Relaxed structures: P63/mmc C(0001) on P4/mmm CoPt(100)

11 cells of C(0001) on 6 of CoPt(100), with [14-50] along [021]; the film is strained by +4.2% and −0.6% in the plane and +0.4% along its normal. The learned potential PET-MAD placed the film on the substrate, for up to three pairs of terminations. DFT then relaxed up to 6 Å on each side of the interface, with the rest of the substrate held and the rest of the film rigid, and the same atoms of each slab alone.

The interface (C88Co30Pt30), relaxed in r2SCAN+rVV10:
148
Lattice="5.3438 3.7112 0 -5.3438 7.4224 0 0 0 38.4" pbc="T T F"
Pt -1.336 1.856 6.924
Pt 1.336 1.856 6.924
Pt -4.008 5.567 6.924
Pt -1.336 5.567 6.924
Pt 1.336 5.567 6.924
Pt -1.336 9.278 6.924
Co 0 0 8.26
Co -2.672 3.711 8.26
Co 0 3.711 8.26
Co 2.672 3.711 8.26
Co -2.672 7.422 8.26
Co 0 7.422 8.26
Pt -1.336 1.856 9.596
Pt 1.336 1.856 9.596
Pt -4.008 5.567 9.596
Pt -1.336 5.567 9.596
Pt 1.336 5.567 9.596
Pt -1.336 9.278 9.596
Co 0 0 10.932
Co -2.672 3.711 10.932
Co 0 3.711 10.932
Co 2.672 3.711 10.932
Co -2.672 7.422 10.932
Co 0 7.422 10.932
Pt -1.336 1.856 12.268
Pt 1.336 1.856 12.268
Pt -4.008 5.567 12.268
Pt -1.336 5.567 12.268
Pt 1.336 5.567 12.268
Pt -1.336 9.278 12.268
Co 0 0 13.604
Co -2.672 3.711 13.604
Co 0 3.711 13.604
Co 2.672 3.711 13.604
Co -2.672 7.422 13.604
Co 0 7.422 13.604
Pt 1.329 1.86 14.93
Pt -1.33 5.561 14.931
Pt 1.336 5.571 14.929
Pt 4.008 5.563 14.929
Pt -1.336 9.28 14.929
Pt 1.333 9.272 14.929
Co -2.664 7.422 16.237
Co -2.649 3.724 16.283
Co 0.005 3.712 16.29
Co 2.662 3.697 16.279
Co 0.024 7.435 16.276
Co -0.011 11.12 16.273
Pt 1.348 1.788 17.635
Pt 4.015 5.541 17.629
Pt -3.987 5.613 17.639
Pt -1.32 5.631 17.639
Pt 1.351 5.591 17.629
Pt -1.326 9.237 17.639
Co 0.016 3.705 18.706
Co -2.607 3.735 18.761
Co 2.634 3.685 18.761
Co 5.284 3.702 18.857
Co -2.654 7.426 18.946
Co 0.084 7.435 18.856
C 0.898 0.64 21.093
C 2.363 2.656 21.15
C -0.067 2.984 21.149
C 4.943 3.775 21.097
C 2.516 4.118 21.141
C 0.087 4.445 21.147
C 3.816 4.691 21.149
C -2.343 4.785 21.145
C -1.037 5.346 21.147
C -3.472 5.681 21.145
C 1.549 6.459 21.144
C -0.88 6.795 21.088
C 2.848 7.035 21.14
C -3.313 7.141 21.062
C 0.419 7.372 21.093
C -2.012 7.72 21.057
C 0.572 8.835 21.149
C -1.855 9.181 21.146
C 1.06 2.087 21.153
C -1.37 2.418 21.169
C 1.387 5.02 21.168
C -0.556 9.734 21.15
C -3.304 5.769 24.449
C -2.003 6.333 24.449
C -4.438 6.668 24.45
C -1.849 7.792 24.448
C 1.886 8.021 24.45
C -0.547 8.354 24.447
C -2.981 8.693 24.45
C -0.061 1.611 24.451
C 2.525 2.728 24.453
C 0.101 3.069 24.454
C 3.823 3.297 24.454
C -2.328 3.407 24.454
C 1.4 3.636 24.454
C -1.028 3.972 24.454
C 3.984 4.755 24.454
C 1.556 5.095 24.454
C -0.874 5.43 24.453
C 2.856 5.661 24.456
C 0.425 5.997 24.453
C 0.586 7.455 24.451
C -4.279 8.126 24.452
C -0.394 9.813 24.451
C 1.174 2.103 27.794
C -1.255 2.44 27.794
C 2.474 2.669 27.794
C 0.045 3.006 27.794
C -2.384 3.344 27.794
C 5.06 3.79 27.794
C 2.631 4.127 27.794
C 0.202 4.465 27.794
C 3.931 4.693 27.794
C -2.227 4.802 27.794
C 1.502 5.03 27.794
C -0.927 5.368 27.794
C -3.356 5.705 27.794
C 1.66 6.489 27.794
C -0.769 6.826 27.794
C -3.198 7.164 27.794
C 0.53 7.392 27.794
C -1.899 7.729 27.794
C -4.327 8.067 27.794
C 0.688 8.851 27.794
C -1.741 9.188 27.794
C -0.441 9.754 27.794
C -0.067 1.592 31.347
C 2.52 2.713 31.347
C 0.091 3.051 31.347
C 3.82 3.279 31.347
C -2.338 3.388 31.347
C 1.391 3.616 31.347
C -1.038 3.954 31.347
C 3.977 4.737 31.347
C 1.548 5.075 31.347
C -0.881 5.412 31.347
C 2.848 5.641 31.347
C -3.31 5.75 31.347
C 0.419 5.978 31.347
C -2.01 6.316 31.347
C -4.439 6.653 31.347
C 0.577 7.436 31.347
C -1.852 7.774 31.347
C 1.877 8.002 31.347
C -4.281 8.111 31.347
C -0.552 8.34 31.347
C -2.982 8.677 31.347
C -0.395 9.798 31.347

The strained slab of P63/mmc C(0001) alone (C88), relaxed in r2SCAN+rVV10:
88
Lattice="5.3438 3.7112 0 -5.3438 7.4224 0 0 0 24" pbc="T T F"
C 1.149 2.096 6.983
C -1.281 2.435 6.985
C 2.45 2.663 6.979
C 0.018 2.998 6.985
C 5.034 3.786 6.986
C 2.606 4.122 6.981
C 0.177 4.457 6.983
C 3.904 4.688 6.986
C -2.254 4.796 6.984
C 1.476 5.023 6.98
C -0.953 5.359 6.987
C -3.382 5.699 6.979
C 1.634 6.481 6.981
C -0.795 6.819 6.987
C 2.932 7.047 6.985
C -3.223 7.158 6.979
C 0.506 7.385 6.98
C -1.924 7.722 6.987
C -4.354 8.058 6.979
C 0.662 8.845 6.981
C -1.765 9.181 6.983
C -0.467 9.749 6.986
C -0.098 1.607 10.364
C 2.484 2.73 10.36
C 0.059 3.069 10.361
C 3.787 3.295 10.366
C -2.369 3.405 10.354
C 1.359 3.636 10.357
C -1.072 3.971 10.361
C 3.944 4.756 10.361
C 1.518 5.094 10.357
C -0.913 5.429 10.36
C 2.816 5.659 10.36
C -3.341 5.769 10.354
C 0.387 5.994 10.358
C -2.04 6.335 10.356
C -4.472 6.67 10.363
C 0.546 7.454 10.359
C -1.886 7.795 10.36
C 1.846 8.019 10.357
C -4.313 8.126 10.358
C -0.584 8.358 10.362
C -3.017 8.694 10.358
C -0.425 9.817 10.363
C 1.15 2.104 13.742
C -1.279 2.442 13.742
C 2.449 2.67 13.742
C 0.02 3.007 13.742
C -2.409 3.345 13.742
C 5.036 3.791 13.742
C 2.607 4.128 13.742
C 0.178 4.466 13.742
C 3.907 4.694 13.742
C -2.251 4.803 13.742
C 1.478 5.032 13.742
C -0.951 5.369 13.742
C -3.38 5.706 13.742
C 1.635 6.49 13.742
C -0.794 6.827 13.742
C -3.223 7.165 13.742
C 0.506 7.393 13.742
C -1.923 7.731 13.742
C -4.352 8.068 13.742
C 0.664 8.852 13.742
C -1.765 9.189 13.742
C -0.466 9.755 13.742
C -0.091 1.593 17.295
C 2.496 2.714 17.295
C 0.066 3.052 17.295
C 3.795 3.28 17.295
C -2.362 3.389 17.295
C 1.366 3.618 17.295
C -1.063 3.955 17.295
C 3.953 4.739 17.295
C 1.524 5.076 17.295
C -0.905 5.413 17.295
C 2.824 5.642 17.295
C -3.334 5.751 17.295
C 0.395 5.979 17.295
C -2.034 6.317 17.295
C -4.463 6.654 17.295
C 0.552 7.438 17.295
C -1.877 7.775 17.295
C 1.852 8.004 17.295
C -4.306 8.112 17.295
C -0.577 8.341 17.295
C -3.006 8.678 17.295
C -0.419 9.799 17.295

The interface (C88Co30Pt30), relaxed in r2SCAN+rVV10:
148
Lattice="5.3438 3.7112 0 -5.3438 7.4224 0 0 0 38.4" pbc="T T F"
Co 0 0 6.735
Co -2.672 3.711 6.735
Co 0 3.711 6.735
Co 2.672 3.711 6.735
Co -2.672 7.422 6.735
Co 0 7.422 6.735
Pt -1.336 1.856 8.071
Pt 1.336 1.856 8.071
Pt -4.008 5.567 8.071
Pt -1.336 5.567 8.071
Pt 1.336 5.567 8.071
Pt -1.336 9.278 8.071
Co 0 0 9.407
Co -2.672 3.711 9.407
Co 0 3.711 9.407
Co 2.672 3.711 9.407
Co -2.672 7.422 9.407
Co 0 7.422 9.407
Pt -1.336 1.856 10.743
Pt 1.336 1.856 10.743
Pt -4.008 5.567 10.743
Pt -1.336 5.567 10.743
Pt 1.336 5.567 10.743
Pt -1.336 9.278 10.743
Co 0 0 12.079
Co -2.672 3.711 12.079
Co 0 3.711 12.079
Co 2.672 3.711 12.079
Co -2.672 7.422 12.079
Co 0 7.422 12.079
Pt -1.336 1.856 13.415
Pt 1.336 1.856 13.415
Pt -4.008 5.567 13.415
Pt -1.336 5.567 13.415
Pt 1.336 5.567 13.415
Pt -1.336 9.278 13.415
Co 0 0.001 14.696
Co -0.003 3.707 14.703
Co 2.665 3.706 14.698
Co -2.666 7.428 14.699
Co 0.001 7.426 14.704
Co 2.671 7.422 14.706
Pt 1.333 1.845 16.091
Pt 4.003 5.547 16.079
Pt -4.006 5.586 16.077
Pt -1.336 5.574 16.077
Pt 1.333 5.558 16.078
Pt -1.335 9.29 16.09
Co -0.017 3.703 17.368
Co 2.664 3.704 17.387
Co 5.343 3.711 17.4
Co -2.666 7.429 17.384
Co 0.015 7.43 17.366
Co 2.67 7.423 17.362
Pt 1.323 1.872 18.736
Pt -3.986 5.56 18.712
Pt -1.328 5.573 18.709
Pt 1.321 5.562 18.71
Pt 3.981 5.578 18.714
Pt -1.326 9.259 18.734
C 0.793 1.721 21.079
C 2.095 2.295 21.081
C -0.333 2.643 21.124
C 2.259 3.745 21.138
C -0.17 4.079 21.134
C 3.554 4.306 21.137
C -2.608 4.406 21.137
C 1.132 4.645 21.093
C -1.305 4.979 21.073
C -3.736 5.321 21.08
C 3.711 5.774 21.082
C 1.277 6.114 21.073
C -1.156 6.448 21.089
C 2.58 6.687 21.137
C -3.583 6.788 21.133
C 0.145 7.017 21.133
C -2.285 7.347 21.135
C 0.307 8.452 21.127
C -2.12 8.796 21.084
C -0.819 9.373 21.079
C 4.683 3.414 21.154
C -4.711 7.682 21.153
C -0.331 1.24 24.433
C 2.256 2.359 24.431
C -0.172 2.698 24.432
C 3.555 2.924 24.433
C 1.128 3.264 24.431
C -1.303 3.599 24.437
C 3.714 4.383 24.435
C 1.284 4.722 24.431
C -1.147 5.057 24.427
C 2.585 5.287 24.432
C -3.573 5.392 24.435
C 0.153 5.623 24.435
C -2.275 5.961 24.433
C 2.741 6.745 24.433
C 0.309 7.082 24.435
C -2.121 7.42 24.43
C 1.609 7.645 24.433
C -4.549 7.755 24.433
C -0.821 7.985 24.434
C -3.251 8.323 24.436
C -0.659 9.443 24.43
C 0.641 10.007 24.431
C 0.915 1.728 27.786
C 2.214 2.293 27.786
C -0.215 2.631 27.786
C 4.801 3.415 27.786
C 2.372 3.752 27.786
C -0.057 4.089 27.786
C 3.672 4.318 27.786
C -2.486 4.427 27.786
C 1.243 4.655 27.786
C -1.186 4.992 27.786
C -3.615 5.33 27.786
C 3.829 5.776 27.786
C 1.401 6.114 27.786
C -1.028 6.451 27.786
C 2.7 6.679 27.786
C -3.458 6.788 27.786
C 0.271 7.017 27.786
C -2.158 7.354 27.786
C -4.587 7.692 27.786
C 0.429 8.475 27.786
C -2 8.813 27.786
C -0.701 9.379 27.786
C -0.326 1.217 31.339
C 2.26 2.338 31.339
C -0.169 2.675 31.339
C 3.56 2.904 31.339
C 1.131 3.241 31.339
C -1.298 3.579 31.339
C 3.718 4.362 31.339
C 1.289 4.699 31.339
C -1.14 5.037 31.339
C 2.589 5.265 31.339
C -3.569 5.374 31.339
C 0.16 5.603 31.339
C -2.269 5.94 31.339
C 2.746 6.724 31.339
C 0.317 7.061 31.339
C -2.112 7.399 31.339
C 1.617 7.627 31.339
C -4.541 7.736 31.339
C -0.812 7.964 31.339
C -3.241 8.302 31.339
C -0.654 9.423 31.339
C 0.645 9.989 31.339
